Relaxed surfaces of ZrMg4 (C2/m)

Miller indices refer to the conventional cell with roughly a = 11.6 Å, b = 3.2 Å, c = 12.1 Å, beta = 93.5°. A slab's termination, or an adsorbate's site, needn't be the most stable one. Unless it was free, the lattice is the bulk crystal's, which may come from another functional.

A (10-1) slab (24 Mg and 6 Zr atoms), relaxed in r2SCAN:
30
Lattice="3.3036 0 0 0 16.4609 0 0 0 26.7979" pbc="T T F"
Mg 0 5.517 7.742
Mg 1.652 8.179 7.693
Mg 0 13.784 8.264
Zr 1.652 11.155 8.834
Mg 1.652 3.193 8.974
Mg 0 0.523 9.119
Zr 0 9.055 10.178
Mg 1.652 6.342 10.267
Mg 1.652 14.827 10.67
Mg 0 12.263 11.183
Mg 0 4.183 11.545
Mg 1.652 1.533 11.669
Mg 1.652 10.149 12.61
Zr 0 7.408 12.755
Mg 0 15.834 13.146
Mg 1.652 13.273 13.652
Zr 1.652 5.239 14.043
Mg 0 2.498 14.188
Mg 0 11.113 15.129
Mg 1.652 8.464 15.252
Mg 1.652 0.383 15.615
Mg 0 14.281 16.128
Mg 0 6.305 16.531
Zr 1.652 3.591 16.62
Mg 1.652 12.124 17.679
Mg 0 9.454 17.824
Zr 0 1.492 17.964
Mg 1.652 15.324 18.534
Mg 0 4.468 19.105
Mg 1.652 7.13 19.056

A (20-1) slab (24 Mg and 6 Zr atoms), relaxed in r2SCAN with the first 10 atoms held:
30
Lattice="3.3036 0 0 1.6518 13.3001 0 0 0 29.3432" pbc="T T F"
Mg 1.652 2.375 12.596
Mg 1.652 5.709 12.659
Mg 1.652 9.943 13.636
Mg 1.652 13.277 13.7
Mg 3.304 4.125 14.644
Zr 3.304 7.468 14.707
Mg 1.652 1.713 15.712
Mg 3.304 11.587 15.68
Zr 1.652 5.832 16.685
Mg 1.652 9.175 16.747
Mg 3.304 4.842 7.534
Mg 3.304 8.311 7.667
Mg 1.652 2.323 8.408
Mg 3.304 12.193 8.507
Mg 1.652 6.57 9.535
Zr 1.652 9.865 9.781
Mg 3.304 0.664 10.487
Mg 3.304 4.055 10.554
Zr 3.304 8.182 11.666
Mg 3.304 11.612 11.705
Mg 3.304 3.335 17.735
Mg 1.652 13.254 17.663
Mg 3.304 7.651 18.793
Mg 3.304 10.925 18.921
Mg 1.652 1.67 19.606
Zr 1.652 5.06 19.705
Mg 1.652 12.782 20.919
Mg 1.652 9.303 21.029
Zr 3.304 3.435 21.488
Mg 3.304 6.691 21.784
